Relaxed point defects in DyRuSi2 (Pbcm)

Each is one defect in a periodic cell, named by the atoms that it adds and removes. Nearby atoms may have rearranged, and its site needn't be the most stable one. Unless it was free, the lattice is the bulk crystal's, which may come from another functional.

One Dy vacancy (Dy23Ru24Si48), relaxed in r2SCAN:
95
Lattice="-8.8337 0 3.9746 8.8337 0 7.9491 17.6675 15.9805 15.8983" pbc="T T T"
Si -1.465 0.133 0.992
Dy 3.045 2.353 2.958
Si -1.463 0.061 4.947
Ru 0.701 0.918 4.946
Si 2.942 0.103 4.973
Ru -3.723 0.883 4.961
Ru 5.13 0.916 4.987
Si 0.798 3.268 4.959
Si 5.213 3.271 4.966
Dy 7.444 2.411 6.946
Dy -1.355 2.376 6.958
Dy 3.033 2.402 6.953
Si 0.802 4.708 6.955
Si 5.211 4.721 6.951
Si 2.932 0.105 8.94
Ru 5.108 0.945 8.936
Ru 9.575 0.905 8.943
Si 5.205 3.29 8.944
Si 9.65 3.262 8.943
Dy 3.041 5.6 8.947
Dy 7.455 5.591 8.945
Si -1.46 0.063 8.969
Ru 0.7 0.92 8.964
Si 0.799 3.27 8.954
Dy 7.446 2.412 10.939
Si 0.792 4.714 10.934
Si 5.215 4.707 10.936
Si 9.63 4.714 10.927
Ru 0.703 7.07 10.931
Ru 5.12 7.063 10.932
Ru 9.54 7.07 10.93
Si 2.947 7.904 10.933
Si 7.366 7.895 10.932
Si 11.786 7.905 10.928
Dy 3.036 2.358 10.956
Si 5.203 3.242 12.921
Dy 3.044 5.592 12.921
Dy 7.461 5.591 12.918
Dy 11.877 5.596 12.915
Si 1.469 8.07 12.917
Si 5.887 8.072 12.917
Si 10.303 8.082 12.916
Ru 3.715 8.909 12.916
Ru 8.13 8.914 12.913
Ru 12.549 8.918 12.912
Si 12.461 11.271 12.903
Si 5.214 4.704 14.904
Ru 5.125 7.062 14.902
Ru 9.543 7.066 14.904
Ru 13.953 7.073 14.905
Si 7.372 7.899 14.904
Si 11.785 7.911 14.905
Si 16.2 7.904 14.906
Dy 5.801 10.369 14.903
Dy 10.203 10.378 14.904
Dy 14.61 10.366 14.905
Si 12.446 12.707 14.906
Dy 7.458 5.594 16.892
Si 5.885 8.074 16.888
Si 10.301 8.081 16.892
Si 14.714 8.071 16.895
Ru 8.129 8.912 16.895
Ru 12.546 8.917 16.9
Ru 16.958 8.909 16.897
Si 8.032 11.266 16.907
Si 12.457 11.269 16.907
Si 16.804 11.256 16.891
Dy 10.201 13.599 16.902
Dy 14.63 13.595 16.892
Ru 12.568 15.052 18.826
Ru 16.946 15.052 18.849
Dy 10.204 10.402 18.893
Dy 14.628 10.373 18.873
Dy 19.043 10.404 18.857
Si 8.056 12.699 18.894
Si 12.446 12.708 18.893
Si 16.892 12.701 18.865
Ru 8.111 15.048 18.911
Si 19.142 15.821 18.852
Si 14.718 15.909 18.859
Si 12.517 11.268 20.867
Si 16.874 11.267 20.853
Dy 14.612 13.6 20.859
Dy 19.039 13.598 20.854
Si 11.785 15.872 20.867
Si 12.448 12.71 22.839
Si 16.876 12.706 22.852
Ru 12.576 15.051 22.905
Ru 16.962 15.055 22.857
Ru 21.368 15.066 22.858
Si 14.729 15.905 22.861
Si 19.118 15.91 22.853
Si 23.545 15.895 22.87
Dy 14.624 13.58 24.844
Si 19.139 15.823 26.855
